Relaxed surfaces of CsNb5W4Si18N36 (P-6)

Miller indices refer to the conventional cell with roughly a = 8.8 Å, c = 13.0 Å. A slab's termination, or an adsorbate's site, needn't be the most stable one. Unless it was free, the lattice is the bulk crystal's, which may come from another functional.

A (0001) slab with OH added as an adsorbate (Cs2HN72Nb10OSi36W8), relaxed in RPBE with the first 73 atoms held:
130
Lattice="8.8701 0 0 0 15.3634 0 0 0 29.8502" pbc="T T F"
Cs 4.433 12.813 7.318
N 1.478 0.85 10.131
N 4.439 0.842 10.15
N 7.39 0.846 10.13
N 0.002 3.413 10.124
N 2.955 3.407 10.145
N 5.911 3.414 10.144
N 1.477 5.977 10.126
N 4.437 5.976 10.132
N 7.391 5.974 10.127
N 2.958 8.538 10.136
N 5.91 8.542 10.136
N 4.436 11.109 10.131
N 2.967 13.648 10.127
N 5.902 13.65 10.128
N 0.002 13.656 10.135
N 0.004 8.54 10.152
N 1.482 11.106 10.158
N 7.384 11.099 10.158
Si 1.476 4.269 10.645
Si 7.394 4.268 10.645
Si -0.001 6.825 10.65
Si 2.953 1.705 10.673
Si 5.92 1.71 10.672
Si 8.869 1.709 10.656
Si 4.432 4.271 10.664
Si 2.957 6.825 10.656
Si 5.914 6.827 10.657
Si 1.483 9.386 10.682
Si 4.434 9.38 10.675
Si 7.39 9.381 10.681
Si 2.951 11.946 10.709
Si 5.919 11.946 10.709
Si 8.867 11.955 10.691
Si 1.474 14.516 10.674
Si 4.435 14.517 10.705
Si 7.398 14.514 10.675
N 2.958 1.658 12.413
N 5.949 1.723 12.412
N 8.843 1.719 12.401
N 1.477 4.3 12.398
N 4.398 4.288 12.407
N 7.421 4.252 12.398
N 2.957 6.799 12.403
N 5.94 6.847 12.403
N 8.842 6.813 12.402
N 1.517 9.416 12.421
N 4.408 9.414 12.415
N 7.39 9.351 12.421
N 2.992 11.938 12.438
N 5.906 11.985 12.438
N 8.833 11.972 12.427
N 1.512 14.519 12.412
N 4.408 14.483 12.434
N 7.386 14.472 12.412
Nb 0 0 13.676
Nb 1.463 2.57 13.661
Nb 4.435 2.56 13.668
W 7.405 2.568 13.661
W 0 5.121 13.65
W 2.943 5.128 13.66
Nb 5.929 5.13 13.66
Nb 1.478 7.663 13.667
Nb 4.435 7.681 13.674
W 7.392 7.666 13.667
Nb 0 10.242 13.683
W 2.97 10.25 13.689
Nb 5.898 10.251 13.689
Nb 1.494 12.812 13.69
W 4.435 12.803 13.7
W 7.378 12.81 13.69
W 2.957 15.348 13.683
Nb 5.913 15.345 13.683
N 8.818 1.724 14.783
N 2.949 1.658 14.935
N 5.954 1.725 14.933
N 1.47 4.306 14.914
N 4.399 4.283 14.927
N 7.431 4.259 14.916
N 2.952 6.792 14.935
N 5.945 6.838 14.935
N 8.842 6.799 14.917
N 7.395 9.341 14.936
N 1.514 9.405 14.936
N 4.406 9.401 14.947
N 5.911 11.981 14.95
N 8.834 11.976 14.946
N 4.41 14.495 14.947
N 7.382 14.481 14.947
N 2.986 11.935 14.95
N 1.514 14.533 14.951
Si 1.48 4.253 16.646
Si 7.395 4.251 16.646
Si 2.946 1.695 16.678
Si 5.935 1.704 16.674
Si 4.434 4.268 16.664
Si 0.001 6.829 16.652
Si 2.962 6.828 16.675
Si 5.913 6.829 16.676
Si 1.485 9.39 16.678
Si 4.435 9.389 16.694
Si 7.39 9.384 16.677
Si 2.961 11.952 16.703
Si 5.914 11.953 16.703
Si 8.869 11.954 16.689
Si 1.476 14.521 16.696
Si 4.438 14.509 16.7
Si 7.402 14.518 16.692
N 4.444 0.86 17.19
N 2.948 3.411 17.194
N 5.923 3.419 17.195
N 1.471 5.964 17.213
N 4.438 5.97 17.212
N 7.401 5.961 17.215
N 0.005 8.523 17.197
N 2.957 8.526 17.215
N 5.914 8.529 17.215
N 1.478 11.097 17.205
N 4.438 11.095 17.222
N 7.391 11.089 17.204
N 0.004 13.664 17.223
N 2.957 13.657 17.218
N 5.918 13.661 17.217
N 1.499 0.842 17.285
N 7.385 0.843 17.268
N 0.005 3.453 17.264
Si 0.006 1.714 17.691
O 8.863 1.889 19.39
H 8.854 1.034 19.846
Cs 8.865 4.948 20.113

A (0001) slab with OH added as an adsorbate (Cs2HN72Nb10OSi36W8), relaxed in RPBE with the first 73 atoms held:
130
Lattice="8.8701 0 0 0 15.3634 0 0 0 29.8502" pbc="T T F"
Cs 4.433 12.813 7.318
N 1.478 0.85 10.131
N 4.439 0.842 10.15
N 7.39 0.846 10.13
N 0.002 3.413 10.124
N 2.955 3.407 10.145
N 5.911 3.414 10.144
N 1.477 5.977 10.126
N 4.437 5.976 10.132
N 7.391 5.974 10.127
N 2.958 8.538 10.136
N 5.91 8.542 10.136
N 4.436 11.109 10.131
N 2.967 13.648 10.127
N 5.902 13.65 10.128
N 0.002 13.656 10.135
N 0.004 8.54 10.152
N 1.482 11.106 10.158
N 7.384 11.099 10.158
Si 1.476 4.269 10.645
Si 7.394 4.268 10.645
Si -0.001 6.825 10.65
Si 2.953 1.705 10.673
Si 5.92 1.71 10.672
Si 8.869 1.709 10.656
Si 4.432 4.271 10.664
Si 2.957 6.825 10.656
Si 5.914 6.827 10.657
Si 1.483 9.386 10.682
Si 4.434 9.38 10.675
Si 7.39 9.381 10.681
Si 2.951 11.946 10.709
Si 5.919 11.946 10.709
Si 8.867 11.955 10.691
Si 1.474 14.516 10.674
Si 4.435 14.517 10.705
Si 7.398 14.514 10.675
N 2.958 1.658 12.413
N 5.949 1.723 12.412
N 8.843 1.719 12.401
N 1.477 4.3 12.398
N 4.398 4.288 12.407
N 7.421 4.252 12.398
N 2.957 6.799 12.403
N 5.94 6.847 12.403
N 8.842 6.813 12.402
N 1.517 9.416 12.421
N 4.408 9.414 12.415
N 7.39 9.351 12.421
N 2.992 11.938 12.438
N 5.906 11.985 12.438
N 8.833 11.972 12.427
N 1.512 14.519 12.412
N 4.408 14.483 12.434
N 7.386 14.472 12.412
Nb 0 0 13.676
Nb 1.463 2.57 13.661
Nb 4.435 2.56 13.668
W 7.405 2.568 13.661
W 0 5.121 13.65
W 2.943 5.128 13.66
Nb 5.929 5.13 13.66
Nb 1.478 7.663 13.667
Nb 4.435 7.681 13.674
W 7.392 7.666 13.667
Nb 0 10.242 13.683
W 2.97 10.25 13.689
Nb 5.898 10.251 13.689
Nb 1.494 12.812 13.69
W 4.435 12.803 13.7
W 7.378 12.81 13.69
W 2.957 15.348 13.683
Nb 5.913 15.345 13.683
N 7.414 9.299 14.791
N 2.956 1.669 14.926
N 5.954 1.734 14.925
N 8.842 1.728 14.93
N 1.475 4.308 14.919
N 4.397 4.293 14.918
N 7.424 4.262 14.92
N 2.952 6.798 14.926
N 5.935 6.845 14.942
N 8.854 6.807 14.918
N 1.52 9.395 14.93
N 1.507 14.529 14.944
N 4.407 14.494 14.945
N 7.39 14.482 14.945
N 4.411 9.394 14.953
N 2.985 11.933 14.959
N 5.921 11.98 14.956
N 8.824 11.97 14.951
Si 8.858 6.832 16.646
Si -0.001 1.711 16.678
Si 2.955 1.707 16.671
Si 5.92 1.713 16.67
Si 1.477 4.269 16.667
Si 4.434 4.277 16.66
Si 7.395 4.271 16.672
Si 2.966 6.828 16.654
Si 5.925 6.847 16.682
Si 1.477 9.398 16.655
Si 4.454 9.396 16.692
Si 5.917 11.948 16.706
Si 8.859 11.95 16.694
Si 2.96 11.954 16.706
Si 1.478 14.514 16.691
Si 4.435 14.512 16.698
Si 7.392 14.513 16.693
N 1.476 0.862 17.205
N 4.44 0.861 17.191
N 7.393 0.859 17.205
N 0.003 3.425 17.202
N 2.954 3.421 17.184
N 5.914 3.428 17.183
N 1.475 5.988 17.213
N 4.439 5.985 17.203
N 7.4 5.984 17.213
N 2.954 8.533 17.22
N 1.473 11.091 17.213
N 4.441 11.094 17.238
N 0.003 13.66 17.214
N 2.956 13.657 17.224
N 5.911 13.659 17.218
N 0.037 8.512 17.255
N 5.901 8.534 17.279
N 7.386 11.12 17.282
Si 7.408 9.392 17.683
O 7.572 9.323 19.384
H 6.989 9.954 19.833
Cs 1.274 7.655 20.109
